Relaxed surfaces of Mo2B (Fddd)

Miller indices refer to the conventional cell with roughly a = 4.6 Å, b = 8.0 Å, c = 15.7 Å. A slab's termination, or an adsorbate's site, needn't be the most stable one. Unless it was free, the lattice is the bulk crystal's, which may come from another functional.

A (010) slab (12 B and 24 Mo atoms), relaxed in r2SCAN with the first 14 atoms held:
36
Lattice="4.5748 0 0 2.2874 7.8771 0 0 0 26.0932" pbc="T T F"
Mo 2.859 1.969 10.713
Mo 1.716 5.908 11.335
Mo 0.572 0.631 12.035
Mo 5.147 3.308 12.035
B 2.859 3.952 12.035
B 5.147 7.864 12.035
Mo 4.003 5.908 12.736
Mo 2.859 1.969 13.358
B 1.716 0.013 14.058
B 4.003 3.925 14.058
Mo 1.716 4.569 14.058
Mo 6.29 7.246 14.058
Mo 0.572 1.969 14.758
Mo 4.003 5.908 15.38
Mo 4.003 5.908 7.531
Mo 2.815 0.6 8.088
Mo 2.904 3.339 8.088
B 5.223 3.976 8.192
B 2.783 7.839 8.192
Mo 1.716 5.908 8.703
Mo 0.572 1.969 9.2
B 4.083 0.014 9.975
B 1.636 3.924 9.975
Mo 3.958 4.571 10.054
Mo 4.048 7.245 10.054
Mo 2.814 0.632 16.04
Mo 2.905 3.307 16.04
B 5.226 3.953 16.118
B 2.78 7.863 16.118
Mo 1.716 5.908 16.893
Mo 0.572 1.969 17.39
B 4.08 0.038 17.901
B 1.639 3.901 17.901
Mo 3.958 4.538 18.005
Mo 4.047 7.277 18.005
Mo 2.859 1.969 18.562

A (011) slab (12 B and 24 Mo atoms), relaxed in r2SCAN with the first 12 atoms held:
36
Lattice="4.5748 0 0 0 8.855 0 0 0 24.1523" pbc="T T F"
Mo 2.859 1.947 10.888
Mo 4.003 6.375 10.888
B 0.572 1.374 11.183
B 1.716 5.802 11.183
Mo 0.572 3.742 11.453
Mo 1.716 8.169 11.453
Mo 2.859 4.381 12.699
Mo 4.003 8.809 12.699
B 4.003 2.322 12.97
B 2.859 6.749 12.97
Mo 1.716 1.749 13.264
Mo 0.572 6.176 13.264
Mo 0.55 0.077 7.443
Mo 1.737 4.505 7.443
B 4.048 4.069 7.77
B 2.814 8.497 7.77
Mo 2.905 1.936 7.923
Mo 3.957 6.363 7.923
Mo 0.567 2.485 9.045
Mo 1.72 6.912 9.045
B 1.844 0.422 9.317
B 0.443 4.85 9.317
Mo 2.781 4.312 9.704
Mo 4.081 8.739 9.704
Mo 0.494 3.811 14.449
Mo 1.793 8.239 14.449
B 2.731 3.273 14.835
B 4.132 7.701 14.835
Mo 4.007 1.211 15.108
Mo 2.855 5.639 15.108
Mo 1.67 1.76 16.229
Mo 0.617 6.187 16.229
B 1.761 4.054 16.382
B 0.527 8.482 16.382
Mo 4.025 3.618 16.71
Mo 2.838 8.046 16.71

A (131) slab (20 B and 40 Mo atoms), relaxed in r2SCAN with the first 20 atoms held:
60
Lattice="7.9656 0 0 1.9705 7.9622 0 0 0 25.4968" pbc="T T F"
B 8.972 7.695 10.734
B 3.018 3.629 11.308
B 7.001 3.655 11.312
B 3.018 7.552 11.887
Mo 5.031 0.201 11.977
Mo 7.673 1.528 12.15
Mo 2.389 1.521 12.194
Mo 5.031 2.849 12.367
Mo 1.048 4.097 12.551
Mo 3.69 5.424 12.724
Mo 6.372 5.418 12.769
Mo 9.014 6.745 12.942
B 5.031 7.356 13.032
B 3.06 3.316 13.61
B 7.043 3.29 13.606
B 7.043 7.213 14.185
Mo 3.06 7.824 14.275
Mo 3.732 1.189 14.448
Mo 6.413 1.182 14.492
Mo 1.09 2.51 14.665
B 1.024 0.242 7.522
Mo 7.6 2.072 7.627
Mo 4.797 0.871 7.668
Mo 2.29 2.159 7.683
Mo 4.913 3.578 7.809
Mo 8.971 4.722 7.995
Mo 3.512 6.013 8.131
B 4.656 7.951 8.074
Mo 6.302 6.255 8.234
Mo 8.95 7.421 8.316
B 6.968 4.015 8.776
B 2.983 3.93 9.035
B 7.108 7.889 9.714
Mo 1.031 0.564 9.778
Mo 3.653 1.822 9.856
Mo 6.402 1.89 9.852
Mo 1.001 3.21 10.056
Mo 5.01 4.393 10.197
Mo 7.644 5.726 10.397
Mo 2.381 5.768 10.42
Mo 4.999 7.061 10.591
Mo 5.076 3.74 14.85
Mo 7.677 5.071 15.025
Mo 2.424 5.124 15.064
Mo 5.062 6.375 15.141
B 8.928 7.029 15.223
B 3.112 2.976 15.853
B 7.089 2.958 15.882
Mo 7.045 7.501 16.593
Mo 7.782 0.768 16.752
Mo 2.555 0.86 16.781
B 3.35 6.933 16.876
Mo 5.137 2.171 16.977
Mo 1.149 3.403 17.146
Mo 3.79 4.749 17.245
Mo 6.446 4.775 17.278
Mo 9.208 6.087 17.253
B 5.054 6.664 17.381
B 3.133 2.722 17.724
B 7.129 2.688 17.701

A (130) slab (36 B and 72 Mo atoms), relaxed in r2SCAN with the first 36 atoms held:
108
Lattice="7.9656 0 0 0 15.7541 0 0 0 23.9175" pbc="T T F"
B 6.959 3.925 10.797
B 2.977 3.952 10.797
B 6.959 7.89 10.797
Mo 2.977 8.508 10.797
Mo 0.335 9.846 10.82
Mo 5.619 9.846 10.775
Mo 2.977 11.185 10.797
Mo 6.959 12.447 10.797
Mo 1.636 13.785 10.775
Mo 4.318 13.785 10.82
Mo 6.959 15.123 10.797
B 2.977 15.741 10.797
Mo 3.648 1.969 11.936
Mo 7.631 5.908 11.936
B 4.989 0.013 11.959
Mo 1.006 0.631 11.959
Mo 6.33 1.969 11.981
Mo 1.006 3.308 11.959
Mo 4.989 4.569 11.959
Mo 2.347 5.908 11.981
Mo 4.989 7.246 11.959
B 1.006 7.864 11.959
B 1.006 11.829 11.959
B 4.989 11.802 11.959
B 3.018 3.925 13.12
B 7.001 3.952 13.12
B 3.018 7.89 13.12
Mo 7.001 8.508 13.12
Mo 1.678 9.846 13.098
Mo 4.359 9.846 13.143
Mo 7.001 11.185 13.12
Mo 3.018 12.447 13.12
Mo 0.377 13.785 13.143
Mo 5.66 13.785 13.098
Mo 3.018 15.123 13.12
B 7.001 15.741 13.12
Mo 0.988 3.325 7.345
Mo 4.971 4.553 7.345
Mo 3.596 1.936 7.376
Mo 6.229 1.974 7.421
Mo 2.246 5.903 7.421
Mo 7.579 5.941 7.376
B 4.955 0.081 7.559
Mo 0.779 0.739 7.592
Mo 4.761 7.138 7.592
B 0.972 7.796 7.559
B 4.874 11.734 7.828
B 0.891 11.897 7.828
B 2.66 7.982 8.111
B 6.643 15.649 8.111
B 3 3.942 8.398
B 6.982 3.935 8.398
Mo 6.945 8.508 8.458
Mo 4.251 9.722 8.486
Mo 1.481 9.865 8.461
Mo 6.882 11.205 8.474
Mo 2.899 12.426 8.474
Mo 5.463 13.767 8.461
Mo 0.268 13.909 8.486
Mo 2.962 15.123 8.458
Mo 7.602 1.939 9.627
Mo 2.376 1.996 9.62
Mo 4.979 3.363 9.624
Mo 0.996 4.514 9.624
Mo 3.619 5.938 9.627
Mo 6.359 5.881 9.62
B 1.1 0.038 9.744
Mo 4.955 0.7 9.742
Mo 0.972 7.177 9.742
B 5.083 7.839 9.744
B 0.941 11.838 9.678
B 4.924 11.793 9.678
B 0.913 0.038 14.174
Mo 5.023 0.7 14.175
Mo 1.04 7.177 14.175
B 4.895 7.839 14.174
B 1.071 11.838 14.239
B 5.054 11.793 14.239
Mo 2.376 1.939 14.29
Mo 7.602 1.996 14.297
Mo 4.999 3.363 14.294
Mo 1.017 4.514 14.294
Mo 3.619 5.881 14.297
Mo 6.359 5.938 14.29
Mo 5.727 9.722 15.431
Mo 3.096 11.205 15.443
Mo 7.079 12.426 15.443
Mo 1.744 13.909 15.431
B 2.995 3.935 15.52
B 6.978 3.942 15.52
Mo 3.033 8.508 15.459
Mo 0.532 9.865 15.456
Mo 4.514 13.767 15.456
Mo 7.016 15.123 15.459
B 7.318 7.982 15.806
B 3.335 15.649 15.806
B 5.104 11.734 16.089
B 1.121 11.897 16.089
Mo 1.234 0.739 16.325
Mo 5.216 7.138 16.325
B 5.023 0.081 16.358
B 1.04 7.796 16.358
Mo 6.382 1.936 16.541
Mo 3.749 1.974 16.496
Mo 2.399 5.941 16.541
Mo 7.732 5.903 16.496
Mo 1.024 3.325 16.573
Mo 5.007 4.553 16.573

A (013) slab (20 B and 40 Mo atoms), relaxed in r2SCAN with the first 20 atoms held:
60
Lattice="4.5748 0 0 0 14.4675 0 0 0 24.513" pbc="T T F"
Mo 2.859 6.797 10.435
Mo 1.716 14.03 10.435
B 0.572 3.433 10.616
B 4.003 10.667 10.616
B 4.003 5.144 11.695
B 0.572 12.378 11.695
Mo 1.716 1.781 11.875
Mo 2.859 9.015 11.875
Mo 1.716 4.793 12.235
Mo 2.859 12.027 12.235
Mo 0.572 7.177 12.278
Mo 4.003 14.411 12.278
Mo 4.003 2.956 12.638
Mo 0.572 10.19 12.638
B 2.859 6.826 12.818
B 1.716 14.06 12.818
B 2.859 1.303 13.897
B 1.716 8.537 13.897
Mo 4.003 5.174 14.078
Mo 0.572 12.408 14.078
B 0.55 5.613 7.513
B 4.025 12.846 7.513
Mo 2.863 2.095 7.72
Mo 1.712 9.329 7.72
Mo 2.831 5.168 7.836
Mo 1.744 12.401 7.836
Mo 0.688 0.388 7.964
B 1.53 7.019 7.995
Mo 3.886 7.622 7.964
B 3.045 14.253 7.995
Mo 0.586 3.421 8.191
Mo 3.989 10.655 8.191
B 1.628 1.868 9.6
B 2.947 9.101 9.6
Mo 0.574 5.659 9.773
Mo 4.001 12.893 9.773
Mo 3.944 1.373 9.975
Mo 2.868 3.866 10.026
Mo 0.63 8.607 9.975
Mo 1.707 11.099 10.026
Mo 0.581 0.871 14.487
Mo 1.657 3.364 14.538
Mo 3.994 8.105 14.487
Mo 2.918 10.598 14.538
Mo 1.713 6.312 14.74
Mo 2.862 13.545 14.74
B 3.915 2.869 14.913
B 0.66 10.103 14.913
Mo 2.874 1.316 16.322
Mo 1.701 8.549 16.322
Mo 2.976 4.348 16.549
B 0.758 4.951 16.518
Mo 1.599 11.582 16.549
B 3.817 12.185 16.518
Mo 4.031 6.803 16.677
Mo 0.543 14.037 16.677
Mo 0.575 2.641 16.793
Mo 3.999 9.875 16.793
B 1.738 6.358 17
B 2.837 13.592 17

A (111) slab (12 B and 24 Mo atoms), relaxed in r2SCAN with the first 14 atoms held:
36
Lattice="4.647 0 0 1.1259 8.1248 0 0 0 25.853" pbc="T T F"
Mo 4.611 7.513 10.842
Mo 1.162 0.612 11.151
Mo 1.162 3.207 11.807
Mo 2.334 5.887 11.813
B 3.485 3.806 11.958
Mo 3.532 1.581 12.778
B 1.162 7.624 12.923
B 3.485 7.65 12.93
Mo 4.636 5.568 13.075
B 4.683 3.343 13.895
Mo 1.187 1.262 14.04
Mo 2.359 3.942 14.046
Mo 2.359 6.537 14.702
Mo 4.683 7.761 15.011
Mo 3.481 1.443 7.627
Mo 3.452 4.163 8.034
Mo 4.619 7.002 8.116
B 1.206 4.766 8.263
Mo 1.144 2.594 8.799
B 0.234 0.469 9.051
B 2.094 0.469 9.051
Mo 2.29 6.503 9.241
B 2.214 4.304 10.001
Mo 3.453 2.2 10.148
Mo 4.569 4.889 10.203
Mo 3.599 2.259 15.65
Mo 4.715 4.949 15.705
B 1.308 2.845 15.852
Mo 1.231 0.646 16.612
B 1.427 6.68 16.802
B 3.287 6.68 16.802
Mo 2.377 4.555 17.054
B 2.315 2.383 17.59
Mo 3.549 0.147 17.737
Mo 4.716 2.986 17.819
Mo 4.687 5.706 18.226

A (133) slab (20 B and 40 Mo atoms), relaxed in r2SCAN with the first 22 atoms held:
60
Lattice="7.9656 0 0 -2.0541 8.6134 0 0 0 24.6921" pbc="T T F"
Mo 3.648 1.575 10.467
Mo 6.33 1.557 10.508
Mo 0.964 7.332 10.497
B 4.947 7.896 10.747
Mo 1.006 2.79 11.029
Mo 4.989 3.944 11.539
B -1.006 7.451 11.82
Mo -0.335 5.177 12.06
Mo 2.347 5.159 12.101
Mo 2.977 8.016 12.07
B 3.018 2.885 12.341
B 7.001 2.909 12.351
Mo 2.389 0.617 12.632
Mo 7.673 0.635 12.591
Mo 4.989 6.392 12.622
B 1.006 6.957 12.872
Mo 5.031 1.85 13.153
Mo 1.048 3.004 13.664
B 3.018 6.511 13.945
Mo 3.69 4.237 14.184
Mo 6.372 4.219 14.226
Mo -0.964 7.076 14.195
Mo 4.868 5.844 7.512
B 1.003 0.631 7.791
Mo -0.596 6.97 7.901
Mo 2.223 7.101 8.032
B 2.667 0.222 8.086
Mo 4.802 1.1 8.056
B -1.082 4.638 8.292
B 2.981 4.677 8.299
Mo -0.37 2.428 8.393
Mo 2.308 2.459 8.415
Mo 4.929 8.241 8.368
Mo 4.934 3.648 8.89
Mo 0.962 4.888 9.23
B 3.015 8.356 9.812
Mo 3.649 6.112 9.961
Mo 6.307 6.133 9.988
Mo 1.029 0.36 10.062
B 6.972 3.869 10.132
B 2.949 3.892 10.156
B 7.071 1.902 14.536
B 3.048 1.925 14.56
Mo 1.025 5.434 14.63
Mo 1.659 8.275 14.704
Mo 4.317 8.295 14.731
B 4.95 6.051 14.88
Mo 1.092 0.906 15.462
Mo 5.085 2.146 15.802
Mo -0.254 3.334 16.277
Mo 2.424 3.365 16.299
Mo 3.037 6.167 16.324
B 7.039 1.117 16.393
B 3.136 1.156 16.401
Mo 5.218 4.694 16.636
B -0.613 5.572 16.606
Mo 5.743 7.307 16.66
Mo 0.596 7.437 16.791
B 1.051 5.163 16.901
Mo 3.098 8.563 17.18

A (101) slab (20 B and 40 Mo atoms), relaxed in r2SCAN with the first 20 atoms held:
60
Lattice="8.0901 0 0 0 8.2025 0 0 0 24.4723" pbc="T T F"
Mo 1.011 0.765 10.413
Mo 7.079 4.867 10.413
B 5.056 0.147 10.592
B 3.034 4.248 10.592
B 7.079 0.491 11.683
B 1.011 4.592 11.683
Mo 5.056 3.974 11.863
Mo 3.034 8.075 11.863
Mo 2.334 2.688 12.236
Mo 7.779 2.688 12.236
Mo 0.311 6.79 12.236
Mo 5.757 6.79 12.236
Mo 5.056 1.403 12.609
Mo 3.034 5.504 12.609
B 1.011 0.785 12.789
B 7.079 4.886 12.789
B 3.034 1.129 13.88
B 5.056 5.23 13.88
Mo 7.079 0.51 14.06
Mo 1.011 4.612 14.06
B 0.957 3.284 7.513
B 7.133 7.386 7.513
Mo 5.18 2.793 7.667
Mo 2.91 6.895 7.667
Mo 2.291 1.343 7.919
Mo 7.639 1.456 7.867
Mo 5.799 5.444 7.919
Mo 0.451 5.557 7.867
B 7.347 3.676 7.966
B 0.743 7.777 7.966
Mo 5.056 0.094 8.172
Mo 3.034 4.195 8.172
B 4.991 3.963 9.562
B 3.099 8.064 9.562
Mo 1.003 3.331 9.754
Mo 7.087 7.432 9.754
Mo 3.701 2.047 10.004
Mo 6.396 2.06 10.018
Mo 4.389 6.149 10.004
Mo 1.694 6.161 10.018
Mo 3.701 3.33 14.468
Mo 6.396 3.317 14.454
Mo 1.694 7.418 14.454
Mo 4.389 7.431 14.468
Mo 1.003 2.046 14.719
Mo 7.087 6.147 14.719
B 4.991 1.414 14.91
B 3.099 5.516 14.91
Mo 3.034 1.182 16.3
Mo 5.056 5.283 16.3
B 7.347 1.701 16.507
B 0.743 5.802 16.507
Mo 7.639 3.921 16.606
Mo 2.291 4.034 16.553
Mo 0.451 8.023 16.606
Mo 5.799 8.135 16.553
Mo 5.18 2.584 16.805
Mo 2.91 6.685 16.805
B 0.957 2.093 16.96
B 7.133 6.194 16.96

A (012) slab (16 B and 32 Mo atoms), relaxed in r2SCAN with the first 18 atoms held:
48
Lattice="4.5748 0 0 2.2874 11.2915 0 0 0 25.8865" pbc="T T F"
Mo 1.716 2.895 11.044
Mo 4.003 1.014 11.08
B 1.716 0.565 11.542
B 4.003 6.229 11.523
Mo 4.003 3.899 12.021
Mo 1.716 5.78 11.984
Mo 5.147 8.109 12.491
Mo 2.859 9.99 12.455
B 2.859 2.032 12.934
B 2.859 7.66 12.953
Mo 0.572 1.583 13.395
Mo 5.147 10.993 13.432
Mo 1.716 3.912 13.902
Mo 4.003 5.793 13.866
B 6.29 9.127 14.345
B 4.003 3.463 14.364
Mo 1.716 6.797 14.843
Mo 4.003 8.678 14.806
B 5.149 7.574 7.487
Mo 2.856 7.084 7.799
Mo 5.21 5.308 7.904
B 6.103 8.829 8.316
Mo 3.875 9.416 8.342
Mo 6.281 11.154 8.456
B 1.639 3.409 8.85
Mo 4.038 2.853 9.116
Mo 1.687 1.014 9.173
Mo 2.912 5.22 9.565
Mo 5.173 7.05 9.712
B 5.23 4.646 10.087
B 2.945 10.494 10.232
Mo 5.198 9.933 10.521
Mo 2.834 8.105 10.566
Mo 2.834 1.586 15.32
Mo 2.911 11.051 15.365
B 5.232 10.489 15.655
B 5.23 5.045 15.799
Mo 0.598 2.642 16.174
Mo 2.912 4.472 16.321
Mo 6.262 8.677 16.714
Mo 4.038 6.839 16.771
B 1.639 6.283 17.037
Mo 3.993 9.829 17.431
Mo 3.875 0.276 17.545
B 1.528 0.863 17.57
Mo 5.21 4.384 17.982
Mo 2.856 2.608 18.087
B 0.574 2.118 18.399

A (100) slab (20 B and 40 Mo atoms), relaxed in r2SCAN with the first 24 atoms held:
60
Lattice="8.0901 0 0 4.045 7.8771 0 0 0 24.8732" pbc="T T F"
B 3.034 0.013 10.721
B 7.079 3.925 10.721
Mo 3.034 4.569 10.721
Mo 5.757 5.908 10.721
Mo 8.401 5.908 10.721
Mo 11.124 7.246 10.721
Mo 1.011 0.631 11.865
Mo 3.734 1.969 11.865
Mo 6.379 1.969 11.865
Mo 9.101 3.308 11.865
B 5.056 3.952 11.865
B 9.101 7.864 11.865
B 7.079 0.013 13.008
B 3.034 3.925 13.008
Mo 7.079 4.569 13.008
Mo 4.356 5.908 13.008
Mo 9.802 5.908 13.008
Mo 7.079 7.246 13.008
Mo 5.056 0.631 14.152
Mo 2.334 1.969 14.152
Mo 7.779 1.969 14.152
Mo 5.056 3.308 14.152
B 9.101 3.952 14.152
B 5.056 7.864 14.152
Mo 3.758 1.951 7.383
Mo 6.355 1.987 7.383
B 5.116 0.029 7.538
Mo 0.837 0.723 7.518
Mo 9.275 3.215 7.518
B 4.997 3.91 7.538
B 3.308 4.049 8.161
B 10.85 7.767 8.161
Mo 7.066 4.535 8.414
Mo 9.709 5.789 8.403
Mo 4.449 6.027 8.403
Mo 7.092 7.28 8.414
Mo 7.729 1.902 9.579
Mo 2.383 2.037 9.579
B 1.149 0.034 9.671
Mo 5.059 0.661 9.68
Mo 5.054 3.278 9.68
B 8.963 3.905 9.671
B 7.217 3.973 15.203
Mo 3.036 4.6 15.194
Mo 11.121 7.216 15.194
B 6.941 7.843 15.203
Mo 5.707 5.84 15.294
Mo 8.451 5.975 15.294
Mo 0.998 0.597 16.46
Mo 3.641 1.85 16.47
Mo 6.471 2.088 16.47
Mo 9.115 3.342 16.46
B 5.33 0.11 16.712
B 4.783 3.828 16.712
B 3.093 3.967 17.335
B 11.064 7.848 17.335
Mo 6.905 4.662 17.355
Mo 7.253 7.154 17.355
Mo 4.332 5.926 17.49
Mo 9.826 5.89 17.49

A (113) slab (16 B and 32 Mo atoms), relaxed in r2SCAN with the first 18 atoms held:
48
Lattice="4.647 0 0 -1.2692 9.8857 0 0 0 26.8521" pbc="T T F"
Mo 2.288 7.982 11.226
B 0.036 1.946 11.646
Mo -0.011 4.314 11.76
Mo 2.359 2.438 12.019
B 1.162 6.266 12.423
B 3.485 6.287 12.439
Mo 3.557 0.229 12.843
Mo 0.011 8.239 13.102
B 1.233 0.722 13.216
Mo 2.359 4.571 13.636
Mo 0.082 2.695 13.895
Mo 2.313 7.452 14.139
Mo 0.036 5.576 14.399
B 1.162 9.425 14.819
Mo 2.384 1.908 14.933
Mo 0.107 0.032 15.192
B 1.233 3.881 15.612
B 3.557 3.86 15.596
Mo 2.257 9.199 7.378
Mo -0.046 7.686 7.691
Mo 3.437 2.315 7.938
Mo 1.164 0.382 8.209
B 2.386 4.314 8.621
Mo 2.28 6.674 8.586
Mo -0.056 4.869 8.763
B 1.261 8.691 9.334
B 3.256 8.68 9.322
Mo 1.115 2.643 9.577
Mo 3.511 0.853 9.906
B 3.389 3.258 9.985
Mo -0.027 6.932 10.4
Mo 2.31 5.123 10.76
Mo -0.083 9.849 10.977
Mo -0.038 7.678 16.102
B 2.245 8.271 16.293
Mo 2.43 5.864 16.353
Mo 0.089 2.17 16.629
Mo 2.443 0.325 17.177
Mo 0.064 4.981 17.275
Mo 2.407 3.117 17.765
Mo -1.147 9.295 18.031
Mo 1.337 7.48 18.311
B 3.747 6.967 18.415
B 0.971 1.482 18.591
B 3.888 1.475 18.588
Mo 2.408 5.279 19.151
Mo 0.088 3.508 19.305
B 0.06 5.802 19.392

A (112) slab (24 B and 48 Mo atoms), relaxed in r2SCAN with the first 24 atoms held:
72
Lattice="4.647 0 0 -0.1433 17.6529 0 0 0 24.0799" pbc="T T F"
Mo 1.137 2.949 10.844
Mo 4.586 7.363 10.844
Mo 4.539 10.288 10.867
Mo 3.342 14.701 10.867
B 4.611 0.91 11.145
B 1.018 14.15 11.145
B 2.288 0.886 11.157
B 1.09 5.3 11.157
Mo 3.414 4.748 11.436
Mo 2.216 9.162 11.436
Mo 2.169 12.087 11.459
Mo 0.972 16.5 11.459
Mo 3.414 2.36 12.644
Mo 2.216 6.773 12.644
Mo 4.514 12.674 12.621
Mo 3.317 17.087 12.621
B 4.539 6.222 12.922
B 1.018 10.611 12.934
B 3.342 10.635 12.922
B 4.468 15.024 12.934
Mo 1.09 1.234 13.213
Mo 1.043 4.159 13.236
Mo 4.493 8.572 13.236
Mo 2.144 14.473 13.213
Mo 2.321 5.596 7.436
Mo 2.233 8.611 7.42
Mo 3.487 1.196 7.466
B 3.583 12.307 7.521
Mo 1.184 12.822 7.472
B 3.367 3.554 7.714
B 2.476 16.721 7.777
B 4.213 16.717 7.777
Mo 1.161 2.968 7.894
Mo -0.057 7.454 8.047
Mo 4.517 10.216 7.992
Mo 3.369 14.582 7.962
Mo 1.132 0.53 8.906
Mo 1.028 15.335 8.949
Mo 0.003 4.989 9.015
Mo 2.224 10.973 8.967
B 2.365 4.335 9.314
B 1.237 8.849 9.412
B 3.238 8.837 9.419
B 2.125 13.309 9.512
Mo 3.454 2.305 9.67
Mo 2.252 6.722 9.651
Mo 4.521 12.673 9.667
Mo 3.329 17.058 9.832
Mo 2.157 12.117 14.248
Mo 3.377 4.8 14.429
Mo 2.175 9.217 14.41
Mo 0.965 16.502 14.412
B 3.362 15.865 14.568
B 2.392 2.684 14.661
B 4.392 2.672 14.668
B 3.264 7.186 14.766
Mo 3.405 0.549 15.113
Mo 0.979 6.532 15.065
Mo 4.459 13.839 15.131
Mo 4.498 10.991 15.174
Mo 1.04 4.067 16.033
Mo 1.113 1.306 16.087
Mo 2.117 14.592 16.118
Mo 4.469 8.553 16.186
B 1.273 12.457 16.303
B 3.011 12.453 16.303
B 2.262 7.968 16.366
Mo 3.309 5.925 16.643
Mo 2.142 10.325 16.614
Mo 4.303 16.352 16.608
B 1.904 16.868 16.559
Mo 3.396 2.911 16.66

A (001) slab (8 B and 16 Mo atoms), relaxed in r2SCAN with the first 9 atoms held:
24
Lattice="4.5748 0 0 2.2874 4.045 0 0 0 28.9958" pbc="T T F"
B 2.859 3.034 11.846
B 1.716 1.011 11.873
Mo 5.147 3.034 12.49
Mo 0.572 0.311 13.829
Mo 2.859 1.712 13.829
Mo 5.147 3.034 15.167
B 4.003 1.011 15.785
B 2.859 3.034 15.811
Mo 1.716 1.011 16.429
Mo 2.859 3.034 7.411
B 1.716 1.011 7.97
B 5.147 3.034 8.008
Mo 4.003 1.011 8.502
Mo 1.721 2.337 9.905
Mo 3.997 3.73 9.905
Mo 4.003 1.011 11.181
Mo 3.974 2.352 17.772
Mo 6.319 3.715 17.772
Mo 1.716 1.011 19.1
B 4.003 1.011 19.699
B 5.147 3.034 19.682
Mo 2.859 3.034 20.583
Mo 2.859 0.336 21.532
Mo 5.146 1.686 21.532

A (115) slab (20 B and 40 Mo atoms), relaxed in r2SCAN with the first 22 atoms held:
60
Lattice="4.647 0 0 0.9826 12.6948 0 0 0 26.4222" pbc="T T F"
Mo 1.162 0.391 10.968
B 1.09 5.558 11.081
Mo 3.439 2.273 11.186
B 1.018 11.125 11.699
B 3.342 11.142 11.719
Mo 4.586 7.299 12.232
B 2.288 4.013 12.337
Mo 2.216 9.18 12.45
Mo 3.532 0.171 12.85
Mo 4.611 4.397 12.822
Mo 2.241 6.278 13.04
Mo 1.162 2.052 13.067
Mo 4.539 9.963 13.439
B 3.485 2.436 13.552
Mo 2.169 11.845 13.657
B 1.09 8.019 14.19
B 3.414 8.002 14.17
Mo 2.334 4.176 14.703
B 4.683 0.891 14.808
Mo 4.611 6.058 14.921
Mo 2.359 1.274 15.293
Mo 2.263 9.743 15.32
Mo 3.475 1.017 7.464
Mo 1.137 2.664 7.592
B 2.142 10.248 7.582
Mo 4.435 10.722 7.848
Mo 3.36 6.519 8.107
B 3.115 8.869 8.147
Mo 2.125 12.491 8.051
Mo 0.866 8.331 8.185
Mo 3.438 3.443 8.55
Mo 1.073 5.401 8.712
B 0.123 1.546 9.289
B 2.152 1.532 9.274
Mo 2.171 10.429 9.832
Mo 4.478 12.278 9.889
B 4.628 7.054 9.959
Mo 2.273 7.568 10.267
Mo 1.137 3.325 10.372
Mo 4.47 9.391 10.5
Mo 3.411 5.148 10.562
Mo 4.632 3.106 15.499
Mo 4.472 11.568 15.589
B 2.099 12.088 15.935
Mo 2.272 6.85 15.997
Mo 4.56 8.718 16.046
B 0.954 4.907 16.617
B 3.661 4.919 16.641
Mo 4.704 1.035 17.272
Mo 2.322 3.088 17.321
B 3.603 10.259 17.725
Mo 1.187 10.784 17.674
Mo 4.627 6.665 17.845
Mo 3.37 12.563 17.838
Mo 2.296 8.421 18.035
Mo 4.651 3.738 18.328
B 4.579 8.884 18.301
Mo 2.288 5.502 18.428
B 1.537 1.675 18.785
B 3.207 1.702 18.777
